Relaxed surfaces of Mn6V7Fe2 (P2/m)

Miller indices refer to the conventional cell with roughly a = 9.1 Å, b = 4.7 Å, c = 9.1 Å, beta = 90.2°. A slab's termination, or an adsorbate's site, needn't be the most stable one. Unless it was free, the lattice is the bulk crystal's, which may come from another functional.

A (10-1) slab (8 Fe, 24 Mn and 28 V atoms, net moment 31.4 μB), relaxed in r2SCAN:
60
Lattice="4.7288 0 0 -0.1173 12.7764 0 0 0 26.2536" pbc="T T F"
Mn 2.365 4.209 7.254
V 2.352 8.791 7.333
Mn 1.253 0.073 7.495
Mn -0.009 5.314 7.578
V 0.07 2.704 7.72
V -0.017 10.217 7.724
Mn 3.68 0.062 7.821
Fe -0.031 7.861 7.786
Fe 2.338 2.143 8.649
V 2.322 6.507 8.57
Mn 2.286 10.732 8.613
Mn 2.271 0.071 9.935
V 1.173 4.104 9.914
V 3.528 4.088 9.929
Mn -0.052 6.424 9.851
V 3.474 8.789 9.926
V 4.593 11.487 9.924
V 4.663 1.441 9.953
V 1.122 8.818 9.955
Mn 2.318 2.15 11.141
Fe 2.228 10.762 11.143
V 2.273 6.429 11.244
Fe 4.654 5.176 11.987
Mn -0.066 7.661 11.992
V 4.673 2.654 12.091
V 4.534 10.265 12.062
Mn 1.129 0.074 12.297
Mn 3.493 0.1 12.29
V 2.286 4.311 12.524
Mn 2.291 8.57 12.505
V 2.351 2.244 13.73
Mn 2.229 10.761 13.749
Mn 1.144 6.454 13.964
Mn 3.508 6.481 13.957
V -0.036 3.9 14.163
V -0.015 9.066 14.191
Fe 4.712 1.378 14.266
Mn 4.585 11.67 14.262
V 2.364 0.125 15.01
Mn 2.319 4.404 15.113
Fe 2.291 8.568 15.11
V 1.109 2.466 16.324
V 3.464 2.45 16.34
V -0.026 5.113 16.301
Mn 2.366 6.483 16.319
V 4.656 7.843 16.329
V 1.045 10.541 16.327
V 3.397 10.513 16.299
Mn 4.689 0.13 16.403
Fe 2.299 4.411 17.605
Mn 2.233 8.598 17.64
V 2.315 0.047 17.684
Mn 0.957 6.492 18.432
V 4.567 3.851 18.534
V 4.537 9.114 18.53
Fe 4.551 11.47 18.467
Mn 4.646 1.24 18.676
Mn 3.384 6.481 18.758
V 2.168 10.539 18.92
Mn 2.272 2.345 19

A (100) slab (8 Fe, 24 Mn and 28 V atoms, net moment 31.1 μB), relaxed in r2SCAN with the first 31 atoms held:
60
Lattice="4.7288 0 0 -0.0697 9.1099 0 0 0 32.335" pbc="T T F"
Mn 0 0 11.796
Mn 2.344 3.339 12.135
Mn -0.012 2.365 12.418
V 2.323 0.929 12.762
V 0.06 4.893 12.974
V 1.155 7.463 13.45
V 3.506 7.454 13.473
Fe 2.368 5.193 13.964
Fe 4.708 0.595 14.179
Mn 1.201 2.894 14.667
Mn 3.564 2.918 14.662
V 2.353 0.343 15.167
V -0.023 5.555 15.4
Mn 2.327 6.934 15.697
V -0.054 7.976 16.023
Mn 2.353 4.591 16.312
V 0.032 1.207 16.6
Mn 2.38 2.249 16.926
V 0.001 3.628 17.223
V 2.353 8.84 17.457
Mn 1.143 6.265 17.962
Mn 3.506 6.289 17.956
Fe -0.001 8.588 18.444
Fe 2.339 3.99 18.659
V 1.201 1.729 19.15
V 3.552 1.72 19.174
V 4.646 4.29 19.649
V 2.384 8.254 19.861
Mn -0.01 6.818 20.205
Mn 2.362 5.844 20.489
Mn 0.048 0.073 20.828
Mn 2.376 4.615 7.19
V -0.001 0.97 7.642
Mn 2.357 2.109 7.78
V -0.001 3.551 8.303
V 2.344 8.755 8.386
Mn 3.421 6.299 8.915
Mn 1.095 6.185 9.091
Fe -0.027 8.515 9.372
Fe 2.361 3.926 9.635
V 1.175 1.675 10.135
V 3.523 1.662 10.162
V 4.612 4.207 10.608
V 2.354 8.209 10.844
Mn 4.659 6.757 11.188
Mn 2.313 5.78 11.487
Mn 2.366 3.399 21.13
Mn 0.019 2.423 21.441
V 2.345 0.975 21.785
V 0.079 4.981 22.037
V 1.181 7.514 22.443
V 3.537 7.524 22.457
Fe 2.359 5.246 23.009
Fe 0.014 0.676 23.265
Mn 3.557 3.004 23.533
Mn 1.235 2.94 23.739
V 2.384 0.398 24.235
V 0 5.728 24.184
Mn 2.366 6.966 24.85
V -0.001 8.176 24.956

A (001) slab (8 Fe, 24 Mn and 28 V atoms, net moment 32.9 μB), relaxed in r2SCAN with the first 31 atoms held:
60
Lattice="4.7288 0 0 0.0476 9.032 0 0 0 32.4511" pbc="T T F"
Mn 0 0 11.835
V 2.423 5.658 12.151
Fe 0.069 6.644 12.41
V 2.454 8.058 12.756
V 4.744 4.218 13.003
V 1.225 1.64 13.496
V 3.575 1.664 13.504
Mn 2.397 3.884 14.043
Mn 0.06 8.391 14.194
Mn 1.213 6.143 14.729
Mn 3.576 6.138 14.705
Mn 2.432 8.666 15.171
V 0.047 3.575 15.419
Fe 2.438 2.136 15.769
V 0.13 1.144 16.061
Mn 2.423 4.479 16.39
V 4.716 7.814 16.718
Fe 2.408 6.822 17.01
V 0.071 5.383 17.361
Mn 2.414 0.292 17.608
Mn 3.633 2.816 18.05
Mn 1.27 2.821 18.074
Mn 0.057 0.568 18.585
Mn 2.45 5.074 18.737
V 1.271 7.294 19.275
V 3.621 7.318 19.284
V 0.102 4.74 19.776
V 2.392 0.9 20.023
Fe 0.049 2.314 20.369
V 2.423 3.3 20.629
Mn 0.117 8.958 20.944
Mn 2.28 4.478 7.225
V 4.73 8.018 7.708
Fe 2.326 6.88 7.874
Mn 2.355 0.377 8.31
V 4.698 5.467 8.372
Mn 3.578 2.878 9.049
Mn 1.232 2.872 9.089
Mn 4.711 0.617 9.457
Mn 2.361 5.124 9.67
V 1.184 7.347 10.193
V 3.546 7.372 10.16
V 0.036 4.812 10.699
V 2.316 0.935 10.879
Fe 4.708 2.356 11.282
V 2.365 3.351 11.546
V 2.484 5.596 21.232
Fe 0.147 6.612 21.491
V 2.536 8.023 21.904
V 0.077 4.145 22.083
V 1.304 1.587 22.588
V 3.652 1.614 22.561
Mn 2.438 3.853 23.184
Mn 0.142 8.343 23.323
Mn 1.299 6.086 23.722
Mn 3.634 6.077 23.677
V 0.049 3.465 24.245
Mn 2.499 8.672 24.45
Fe 2.476 2.198 24.909
V 0.083 0.998 25.028

A (101) slab (8 Fe, 24 Mn and 28 V atoms, net moment 34.2 μB), relaxed in r2SCAN:
60
Lattice="4.7288 0 0 -0.0222 12.8802 0 0 0 26.1293" pbc="T T F"
V 4.595 2.355 7.329
V 0.002 10.707 7.296
V 2.312 3.86 7.64
Mn 2.235 9.149 7.556
Mn 2.241 1.302 7.672
V 1.083 6.411 7.739
V 3.223 6.443 7.711
Fe 2.32 11.675 7.735
Fe 4.704 4.361 8.542
Mn 4.596 8.631 8.603
V 4.664 0.057 8.726
Mn 2.32 0.04 9.807
Mn 3.489 2.389 9.835
Mn 1.128 2.357 9.89
V 2.365 5.13 9.905
Mn 4.691 6.503 9.887
V 2.252 7.869 9.891
Mn 1.086 10.589 9.883
Mn 3.45 10.605 9.857
Mn 4.688 4.369 11.106
Fe 4.623 8.602 11.13
V 4.685 12.871 11.223
Fe 2.291 1.252 11.943
Mn 2.345 11.698 11.913
Mn 2.333 3.88 11.989
V 2.284 9.111 12.028
V 1.149 6.502 12.213
V 3.507 6.523 12.23
V 4.591 2.172 12.457
V 4.704 10.706 12.451
V 0.068 4.323 13.672
V 4.661 8.669 13.678
V 1.13 12.852 13.899
V 3.488 12.873 13.916
Mn 2.326 2.615 14.14
V 2.353 10.264 14.101
Fe 2.368 5.243 14.186
Mn 2.292 7.677 14.216
V 4.68 6.504 14.906
Mn 4.699 2.126 15.023
Fe 0.014 10.773 14.999
V 2.294 1.365 16.225
Mn 3.531 4.138 16.239
Mn 3.551 8.786 16.246
V 2.385 11.506 16.238
Mn 4.675 12.872 16.242
Mn 1.17 4.106 16.295
Mn 2.339 6.455 16.323
Mn 1.186 8.77 16.272
V -0.005 6.438 17.403
Mn 0.041 10.745 17.526
Fe 4.684 2.134 17.588
V 1.436 0.052 18.419
V 3.576 0.084 18.39
Fe 2.317 7.7 18.395
V 2.347 2.635 18.489
Mn 2.418 5.193 18.458
Mn 2.402 10.226 18.573
V 0.064 4.14 18.8
V 4.635 8.668 18.833

A (010) slab (12 Fe, 36 Mn and 42 V atoms, net moment 47.4 μB), relaxed in r2SCAN with the first 30 atoms held:
90
Lattice="9.1102 0 0 0.0727 9.0318 0 0 0 27.6288" pbc="T T F"
V 7.49 1.635 12.013
Mn 2.921 2.852 12.009
V 1.756 7.335 12.041
Mn 6.292 6.147 12.058
V 4.928 1.154 13.125
Mn 2.401 0.597 13.214
Fe 0.631 2.358 13.245
V 5.591 3.579 13.216
V 8.012 4.202 13.232
V 1.243 4.779 13.2
V 3.664 5.402 13.216
Fe 8.624 6.624 13.187
Mn 6.854 8.384 13.218
Mn 0.109 9.007 13.216
V 4.327 7.828 13.308
V 7.499 1.646 14.391
Mn 2.963 2.834 14.374
Mn 6.335 6.129 14.424
V 1.766 7.346 14.419
Fe 5.247 2.131 15.549
V 8.308 8.028 15.54
Mn 3.393 0.301 15.577
V 0.983 0.928 15.62
V 0.398 3.333 15.607
Mn 6.988 3.864 15.586
Mn 4.646 4.478 15.58
Mn 2.304 5.092 15.575
V 8.894 5.623 15.554
Fe 4.045 6.826 15.612
Mn 5.898 8.655 15.584
Mn 2.863 3.101 7.095
Mn 5.862 5.795 7.196
V 7.241 1.843 7.344
V 1.74 7.107 7.351
Mn 6.747 8.319 8.076
Mn 2.388 0.657 8.275
Mn 9.078 0.033 8.437
Fe 0.596 2.415 8.533
Fe 8.59 6.625 8.495
V 4.926 1.14 8.629
V 5.506 3.503 8.632
V 1.21 4.783 8.643
V 3.597 5.454 8.622
V 7.937 4.194 8.655
V 4.289 7.855 8.75
V 7.458 1.668 9.644
Mn 2.964 2.87 9.589
Mn 6.301 6.148 9.614
V 1.727 7.388 9.643
Mn 3.352 0.341 10.798
V 8.282 8.073 10.802
Mn 5.898 8.663 10.766
V 0.968 0.957 10.894
Fe 5.225 2.144 10.919
V 0.364 3.345 10.896
Mn 6.952 3.898 10.904
Mn 4.61 4.509 10.885
Mn 2.255 5.123 10.906
V 8.855 5.659 10.87
Fe 4.007 6.858 10.94
V 7.532 1.625 16.742
V 1.805 7.319 16.741
Mn 2.961 2.841 16.788
Mn 6.318 6.103 16.854
V 4.931 1.131 17.761
V 1.293 4.796 17.84
Fe 0.657 2.285 17.887
V 5.646 3.569 17.916
V 7.998 4.135 17.904
V 3.728 5.428 17.934
Fe 8.67 6.543 17.894
Mn 0.131 8.945 17.899
Mn 2.445 0.553 17.984
V 4.383 7.794 17.99
Mn 6.864 8.341 17.977
V 7.419 1.633 19.211
Mn 2.913 2.81 19.243
V 1.913 7.322 19.224
Mn 6.408 6.106 19.4
Fe 5.212 2.115 19.939
V 0.912 0.734 20.006
V 0.493 3.185 19.957
V 8.152 7.933 20.025
V 8.873 5.486 20.134
Fe 4.023 6.967 20.205
Mn 4.689 4.531 20.342
Mn 2.255 5.102 20.435
Mn 5.869 8.745 20.388
Mn 3.338 0.401 20.463
Mn 7.094 3.732 20.629

A (10-2) slab (12 Fe, 36 Mn and 42 V atoms, net moment 48.5 μB), relaxed in r2SCAN with the first 32 atoms held:
90
Lattice="4.7288 0 0 -0.1648 20.1652 0 0 0 26.5663" pbc="T T F"
V 2.236 9.24 11.126
Mn 2.188 18.161 11.36
V 2.306 6.917 11.594
Mn 4.599 12.601 11.715
Fe -0.049 5.92 11.808
V 4.541 19.406 11.818
Fe 2.174 15.791 11.865
V 2.336 4.502 12.139
V 4.644 8.34 12.537
Mn 2.227 13.288 12.462
V 4.481 15.038 12.574
V 1.155 1.836 12.66
V 3.506 1.811 12.663
Mn 1.083 10.822 13.189
Mn 3.446 10.837 13.208
Mn 2.162 19.752 13.185
Mn 4.659 4.049 13.4
Mn 2.263 8.512 13.616
Mn 0.978 17.427 13.593
Mn 3.341 17.442 13.612
V 1.084 6.288 14.138
V 3.434 6.263 14.141
V -0.057 13.227 14.227
Mn 2.198 14.976 14.339
V 4.51 19.924 14.264
V 2.253 3.597 14.662
Fe 2.251 12.473 14.935
Fe 4.638 2.179 14.992
V 4.612 8.858 14.982
Mn 4.554 15.663 15.086
V 2.283 1.182 15.206
Mn 2.236 10.103 15.44
Mn 2.285 5.66 7.244
Mn 0.182 1.129 7.35
V 2.264 14.858 7.627
V 4.644 6.949 7.827
Fe -0.106 14.082 7.832
V 3.78 3.39 8.233
Fe 1.388 3.325 8.257
V 2.256 12.589 8.259
V -0.066 16.426 8.412
Mn 2.539 1.004 8.506
V 1.152 9.897 8.686
V 3.421 9.88 8.733
Mn 2.256 7.649 8.983
Mn 3.359 18.916 9.121
Mn 4.622 12.06 9.208
Mn 0.911 18.954 9.279
Mn 2.23 16.576 9.417
Mn 0.964 5.397 9.561
Mn 3.257 5.335 9.736
V 0.196 1.242 9.974
V 4.594 7.794 10.125
V 1.065 14.308 10.138
V 3.408 14.286 10.108
Mn 2.413 2.753 10.405
V 2.198 11.676 10.609
Fe 2.457 0.328 10.891
Mn 0.016 3.557 10.905
Fe 4.58 10.234 10.924
V 4.553 16.915 10.926
V 2.161 19.05 15.644
Mn 4.639 4.593 15.785
Fe 2.219 7.7 15.933
V 4.604 11.369 15.893
Fe 4.558 18.065 15.891
V 2.227 16.592 16.159
Mn 2.275 5.215 16.573
V 4.524 6.954 16.702
V 1.017 13.968 16.695
V 3.365 13.953 16.672
V 4.672 0.367 16.783
Mn 1.18 2.804 17.055
Mn 3.448 2.815 17.163
Mn 2.203 11.67 17.38
Mn 3.552 9.29 17.526
Mn 4.529 16.21 17.588
Mn 1.152 9.274 17.736
Mn 2.266 0.548 17.89
V 1.058 18.361 18.069
V 3.186 18.351 18.096
V 0.139 4.875 18.392
Mn 2.286 6.857 18.443
V 4.501 11.8 18.393
V 2.167 15.719 18.526
V 4.513 1.749 18.974
Fe 2.46 4.18 18.989
Fe 4.534 14.178 18.966
V 2.166 13.411 19.16
Mn 4.646 7.471 19.402

A (011) slab (12 Fe, 36 Mn and 42 V atoms, net moment 46 μB), relaxed in r2SCAN with the first 32 atoms held:
90
Lattice="9.0321 0 0 -0.0982 10.2317 0 0 0 27.1893" pbc="T T F"
Mn 8.391 2.094 11.489
Mn 5.062 7.195 11.49
V 0.888 8.357 12.045
V 3.575 3.178 12.057
V 1.647 0.925 12.24
Mn 2.81 6.039 12.242
V 3.288 8.887 12.336
V 1.145 3.707 12.436
V 7.814 4.372 12.576
V 5.573 9.423 12.675
Mn 6.149 2.04 12.77
V 7.312 7.154 12.772
V 5.383 4.901 12.954
V 7.973 9.954 12.967
Mn 3.896 0.884 13.521
Mn 0.568 5.985 13.522
Mn 8.679 1.884 14.044
V 4.741 7.036 14.085
Fe 2.314 7.582 14.319
V 1.585 10.094 14.336
Fe 2.149 2.398 14.353
Mn 2.827 4.983 14.359
Mn 4.492 2.963 14.611
Mn -0.073 8.079 14.611
Mn 6.156 0.942 14.862
Fe 6.834 3.527 14.869
V 7.301 6.063 14.885
Fe 6.571 8.576 14.903
V 4.145 9.122 15.137
Mn 0.305 4.042 15.177
Mn 5.087 5.042 15.7
Mn 8.317 10.172 15.699
Mn 5.101 9.286 7.196
V 3.609 5.461 7.944
Mn 2.832 8.131 7.852
V 1.653 3.165 8.024
V 0.845 0.135 8.08
V 3.319 0.71 8.355
Mn 6.197 4.318 8.364
V 1.199 5.822 8.415
V 5.673 1.256 8.647
V 7.868 6.525 8.591
V 7.286 9.249 8.554
V 5.497 7.061 8.856
V 8.093 1.879 9.011
Mn 0.546 8.15 9.128
Mn 3.881 3.005 9.17
Mn 8.657 4.063 9.645
V 4.714 9.112 9.935
V 1.648 2.017 10.113
Mn 2.784 7.171 10.142
Fe 2.292 9.685 10.105
Fe 2.134 4.554 10.202
Mn 4.472 5.116 10.372
Mn -0.094 10.176 10.462
Mn 6.135 3.11 10.57
Fe 6.629 0.474 10.716
Fe 6.848 5.646 10.706
V 7.282 8.223 10.743
Mn 0.287 6.196 10.945
V 4.21 1.028 10.982
V 3.587 1.016 16.236
V 0.907 6.209 16.225
V 1.587 9.011 16.441
Mn 2.878 3.816 16.495
V 3.313 6.768 16.546
V 1.182 1.547 16.689
V 7.832 2.239 16.738
V 5.654 7.322 16.816
V 7.371 4.994 16.979
Mn 6.106 10.109 16.996
V 5.415 2.73 17.129
V 8.03 7.811 17.197
Mn 3.87 9.054 17.734
Mn 0.654 3.876 17.756
V 4.818 5.011 18.154
Mn 8.659 10.013 18.248
Fe 2.445 5.52 18.477
Fe 2.154 0.278 18.592
V 1.583 7.963 18.593
Mn 2.992 2.905 18.829
Mn 4.59 0.925 18.911
Fe 7.002 1.402 18.928
Mn 0.005 5.959 18.99
V 7.191 3.847 19.062
Fe 6.616 6.491 19.076
V 4.209 7.35 19.244
Mn 6.18 9.044 19.191
Mn 0.341 1.987 19.541
Mn 8.508 8.228 20.165

A (11-1) slab (12 Fe, 36 Mn and 42 V atoms, net moment 44.6 μB), relaxed in r2SCAN with the first 32 atoms held:
90
Lattice="10.173 0 0 -2.2735 10.0423 0 0 0 25.567" pbc="T T F"
Mn 0.828 7.541 10.67
Mn 2.862 5.905 11.088
Mn 4.896 4.268 11.507
Mn 7.422 3.788 11.742
V 1.986 9.927 11.711
V 9.969 0.221 11.849
Fe 5.867 1.834 11.771
Mn 2.345 3.65 11.806
V -1.22 5.871 11.796
Fe 4.948 6.915 11.794
V 4.831 9.527 12.02
V -0.168 3.173 12.056
V 1.912 1.246 12.621
Mn 7.146 7.963 12.629
Mn -0.256 8.448 12.568
Mn 7.997 1.767 12.993
V 0.977 5.728 13.014
V 2.571 7.848 12.971
V 3.909 2.288 13.365
Mn 3.804 5.129 13.418
Mn 6.575 5.613 13.356
V 5.989 0.361 13.93
V 8.89 4.049 13.965
V 6.025 3.313 14.137
Fe -0.046 1.7 14.215
Fe -1.401 6.661 14.192
V 4.768 7.705 14.189
Mn 6.299 9.788 14.243
Mn 1.202 9.926 14.179
V 1.562 3.649 14.274
Mn -1.348 9.308 14.479
Mn 0.686 7.672 14.897
Mn 4.704 4.518 7.289
Mn 7.106 2.515 7.539
Mn 9.612 2.042 7.717
Mn 4.509 1.868 7.894
V 4.049 8.299 8.008
Fe 7.896 0.122 8.084
V 0.808 4.216 8.131
Fe 7.089 5.229 8.121
V 6.965 7.678 8.18
V -0.537 8.607 8.194
V 2.038 1.429 8.27
Mn 2.023 6.586 8.523
Mn -0.794 6.247 8.778
V 1.795 9.526 8.939
Mn 10.121 0.042 9.084
V 3.117 3.906 9.301
V 4.787 6.127 9.279
Mn 6.006 3.346 9.532
Mn 8.77 3.867 9.526
V 6.035 0.571 9.627
V 0.904 2.279 10.159
V 5.892 8.621 10.157
V 8.23 1.574 10.351
Fe 0.792 4.914 10.377
V 6.936 5.92 10.414
Mn -1.713 8.054 10.418
Mn 3.345 8.149 10.358
Fe -0.147 9.989 10.423
V 3.743 1.898 10.487
Mn 2.713 6.076 15.346
V 2.087 1.598 15.515
V 7.749 1.982 15.63
Fe 3.678 3.591 15.561
Mn 0.204 5.429 15.629
Mn 5.258 5.528 15.555
V 6.816 7.661 15.587
Fe 2.762 8.669 15.613
V 4.914 1.258 15.828
V 7.823 4.966 15.822
V -0.242 2.964 16.328
Mn 9.975 0.218 16.413
Mn 4.965 9.728 16.468
V -1.239 7.452 16.733
V 0.43 9.658 16.723
Mn 5.836 3.514 16.907
V 1.752 4.036 17.047
Mn 4.406 7.34 17.187
Mn 1.591 6.943 17.465
V 3.812 2.142 17.737
V 4.048 5.014 17.791
V 6.735 5.879 17.803
Fe 8.064 3.42 17.884
Fe 6.682 8.377 17.896
V 2.822 9.345 17.852
V -0.501 5.202 17.968
Mn 1.275 1.676 18.119
Mn 8.812 1.046 18.343
Mn 6.347 1.522 18.271

A (20-1) slab (12 Fe, 36 Mn and 42 V atoms, net moment 50.9 μB), relaxed in r2SCAN with the first 32 atoms held:
90
Lattice="4.7288 0 0 -0.187 20.2701 0 0 0 26.499" pbc="T T F"
Mn 2.344 2.838 11.101
Mn 2.236 14.213 11.339
Mn 2.315 5.317 11.577
V -0.116 12.944 11.726
Fe 4.521 19.74 11.708
Mn -0.057 6.316 11.758
Mn 2.21 16.583 11.833
V 2.336 7.755 12.09
V 0.06 3.855 12.545
V 2.166 19.075 12.48
V 1.084 10.386 12.605
V 3.434 10.367 12.622
V 4.557 17.371 12.589
Mn 1.201 1.311 13.169
Mn 3.564 1.335 13.175
Fe 2.221 12.629 13.173
Mn -0.07 8.156 13.369
Fe 2.368 3.683 13.564
Mn 1.026 14.976 13.562
Mn 3.389 15 13.568
V 1.155 5.944 14.115
V 3.506 5.926 14.133
V -0.155 19.21 14.148
V 4.529 12.456 14.193
V 2.236 17.506 14.257
V 2.253 8.557 14.647
Mn 2.193 19.998 14.905
V -0.023 3.367 15.011
Mn -0.082 9.995 14.979
Fe -0.118 16.841 15.029
Mn 2.275 10.994 15.16
Mn 2.353 2.098 15.398
Mn 2.698 6.078 7.191
Mn 2.181 17.259 7.532
Mn 4.55 18.405 7.475
Mn 1.993 8.532 7.57
Fe 4.582 11.39 7.752
V 0.217 5.028 7.851
V 2.163 19.828 8.092
V -0.098 15.996 8.418
V 4.427 8.994 8.518
V 2.169 11.015 8.555
V 3.573 2.232 8.721
V 1.215 2.269 8.79
Fe 2.455 4.441 9.092
Mn 1.079 13.464 9.055
Mn 3.505 13.466 9.211
Mn 4.526 20.253 9.212
Mn 1.111 6.764 9.532
Mn 3.415 6.849 9.517
Fe 2.26 15.766 9.497
V 4.645 4.352 10.127
V 4.601 11.019 10.114
V 1.046 18.049 10.077
V 3.39 18.042 10.098
V 2.236 9.337 10.218
V 2.297 0.349 10.605
Mn 2.252 11.863 10.828
Mn -0.015 1.803 10.935
Fe 4.647 8.658 10.949
V -0.142 15.519 10.929
Mn 2.251 13.455 15.626
V 0.004 0.789 15.813
Fe -0.057 7.643 15.779
Mn -0.119 14.491 15.809
Mn 2.334 4.462 15.925
V 2.3 15.952 16.131
V 2.344 6.986 16.537
V -0.031 5.309 16.642
V -0.026 11.933 16.648
V 1.014 18.535 16.64
V 3.36 18.527 16.662
Mn 1.163 9.448 17.146
Mn 3.459 9.538 17.127
Fe 2.333 0.548 17.242
Mn 1.089 2.865 17.528
Mn -0.115 16.312 17.528
Fe 2.202 11.782 17.643
Mn 3.505 2.862 17.701
V 1.063 14.04 18.001
V 3.39 14.004 17.965
V 2.416 5.404 18.242
V 0.088 7.354 18.24
V 4.696 0.315 18.322
V 2.243 16.733 18.644
V 4.48 11.017 18.841
Fe 0.028 4.911 18.969
Mn 2.489 8.159 19.129
Mn 2.228 19.312 19.199
Mn -0.141 18.17 19.259

A (110) slab (12 Fe, 36 Mn and 42 V atoms, net moment 49.7 μB), relaxed in r2SCAN with the first 30 atoms held:
90
Lattice="9.1102 0 0 0.1089 10.1725 0 0 0 26.5614" pbc="T T F"
V 0.947 1.962 11.488
V 3.664 6.981 11.478
Mn 2.921 4.162 11.594
V 1.766 9.262 11.64
Mn 3.357 1.386 11.741
V 1.243 6.422 11.754
V 8.012 5.926 12.05
Mn 5.789 0.789 12.063
V 7.49 3.086 12.164
Mn 6.335 8.186 12.209
V 8.199 0.214 12.316
V 5.591 5.367 12.325
Fe 0.631 4.299 12.919
Fe 4.045 9.355 12.938
V 4.928 3.177 13.372
V 8.894 8.263 13.445
V 1.683 0.15 13.738
Mn 2.401 2.726 13.71
Mn 2.963 5.246 13.697
Mn 2.304 7.803 13.711
Mn 0.036 2.176 14.001
Mn 4.646 7.262 14.001
Mn 6.782 1.626 14.292
V 7.499 4.202 14.264
Mn 6.988 6.721 14.291
Mn 6.329 9.278 14.305
V 4.254 1.174 14.63
V 0.398 6.26 14.557
Fe 8.552 0.052 15.083
Fe 5.247 5.169 15.064
Mn 2.902 1.935 7.178
V 3.725 4.831 7.418
V 0.947 0.054 7.538
V 1.831 7.047 7.518
Mn 3.364 9.341 7.555
V 1.196 4.383 7.675
Mn 6.405 5.936 7.772
Mn 5.878 8.71 7.783
V 7.257 0.906 8.044
V 7.939 3.709 8.004
V 5.542 3.093 8.331
V 8.32 8.277 8.383
Fe 0.573 2.203 8.677
Fe 4.023 7.207 8.72
V 4.893 1.026 9.227
V 8.853 6.092 9.252
Mn 2.98 3.078 9.419
Mn 2.372 0.621 9.497
Mn 2.256 5.636 9.545
V 1.753 8.145 9.598
Mn 4.608 5.11 9.773
Mn 9.108 0.055 9.856
Mn 6.315 7.064 10.05
V 7.449 2.022 10.121
Mn 6.933 4.569 10.09
Mn 6.823 9.594 10.053
V 0.355 4.106 10.391
V 4.32 9.169 10.426
Fe 5.216 3.023 10.944
Fe 8.615 8.081 10.94
V 0.978 4.096 15.654
V 3.664 9.167 15.698
V 1.698 1.253 15.834
Mn 2.996 6.351 15.838
V 1.312 8.565 15.903
Mn 3.363 3.562 15.995
V 8.05 8.046 16.198
Mn 5.841 2.928 16.343
V 7.543 5.22 16.354
Mn 6.309 0.154 16.478
V 8.246 2.381 16.525
V 5.646 7.55 16.564
Fe 4.011 1.247 17.106
Fe 0.722 6.37 17.065
V 4.957 5.171 17.369
V 8.892 0.034 17.502
V 1.708 2.393 17.916
Mn 3.109 7.485 17.931
Mn 2.32 9.929 18.084
Mn 2.543 5.027 18.225
Mn 0.066 4.297 18.269
V 7.472 6.403 18.368
Mn 4.756 9.414 18.358
Mn 6.381 1.323 18.623
V 4.161 2.927 18.597
V 0.534 7.93 18.591
Mn 7.137 8.867 18.699
Mn 6.679 3.897 18.809
Fe 8.727 1.9 19.016
Fe 5.252 6.841 19.066

A (102) slab (12 Fe, 36 Mn and 42 V atoms, net moment 45.2 μB), relaxed in r2SCAN with the first 33 atoms held:
90
Lattice="4.7288 0 0 0.0254 20.2968 0 0 0 26.4844" pbc="T T F"
Mn 2.397 2.48 10.996
V 4.694 17.017 11.097
Mn 0.048 8.071 11.334
V 0.156 19.422 11.571
V 2.454 6.788 11.72
Mn 2.427 13.663 11.671
Fe 2.438 0.143 11.755
Fe 0.027 10.463 11.891
V 0.047 1.586 12.087
V 0.08 12.897 12.45
Mn 1.213 4.19 12.624
Mn 3.576 4.196 12.6
V 2.401 11.228 12.566
Mn 2.439 17.967 12.57
V 1.248 15.405 13.149
Mn 0.06 6.439 13.154
V 3.599 15.422 13.167
Mn 2.423 1.958 13.361
V 1.272 8.792 13.554
V 3.623 8.809 13.573
Mn 0.083 17.775 13.567
Mn 1.296 20.017 14.121
Mn 3.659 20.023 14.098
Mn 2.432 6.247 14.151
V 2.471 12.986 14.156
V 0.063 11.316 14.271
V 0.071 2.33 14.634
Fe 0.116 13.75 14.83
Fe 2.408 3.774 14.966
Mn 2.444 10.551 15.05
V 2.418 17.426 15.001
V 4.716 4.791 15.151
Mn 0.095 16.142 15.387
Mn 0.072 0.209 7.155
Mn 2.353 5.591 7.468
V 0.138 11.131 7.627
Fe 2.476 12.248 7.679
V 2.488 18.95 7.848
Fe 0.025 2.62 7.932
V 0.074 13.803 8.225
Mn 2.369 9.71 8.288
V 4.726 4.978 8.416
V 2.384 2.97 8.566
Mn 3.511 16.357 8.647
Mn 1.142 16.365 8.682
Mn 0.078 18.661 8.935
V 1.234 7.363 9.235
V 3.477 7.372 9.242
Mn 2.428 14.128 9.218
V 1.2 0.679 9.548
Mn 4.714 9.703 9.495
V 3.608 0.684 9.554
Mn 1.285 11.902 10.019
V 2.396 4.91 10.113
Mn 3.634 11.93 10.077
Mn 2.435 18.456 10.088
V 0.009 3.238 10.258
V 0.073 14.54 10.661
Fe 0.062 5.67 10.769
V 2.358 9.375 10.929
Fe 2.373 15.98 10.93
V 0.218 7.105 15.629
Mn 2.451 1.419 15.725
Fe 2.513 8.203 15.79
V 2.513 14.85 15.816
Fe 0.085 18.578 15.981
V 0.073 9.629 16.056
V 0.085 0.693 16.533
Mn 1.239 12.264 16.641
V 2.467 19.415 16.644
Mn 2.467 5.717 16.666
Mn 3.601 12.305 16.688
V 1.25 3.191 17.069
V 3.648 3.197 17.091
Mn 0.16 14.531 17.254
Mn 2.447 10.044 17.505
V 1.361 16.93 17.477
V 3.659 16.956 17.473
Mn 0.095 5.388 17.91
Mn 3.733 7.763 18.038
Mn 1.359 7.783 18.078
V 2.443 1.034 18.349
V 0.12 19.535 18.403
V 0.073 10.382 18.492
Mn 2.514 14.625 18.482
Fe 0.089 1.851 18.893
V 2.419 5.074 18.884
Fe 2.403 12.015 18.958
V 4.725 13.084 19.12
Mn 2.491 18.654 19.204
